Relaxed crystal structures

Sn3Te4 (R-3m), relaxed in r2SCANh:
{"group": "R-3m", "cell": {"a": 4.315, "c": 42.476}, "sites": [["Sn", "3a", 0, 0, 0], ["Sn", "6c", 0, 0, 0.2428], ["Te", "6c", 0, 0, 0.1281], ["Te", "6c", 0, 0, 0.3753]]}
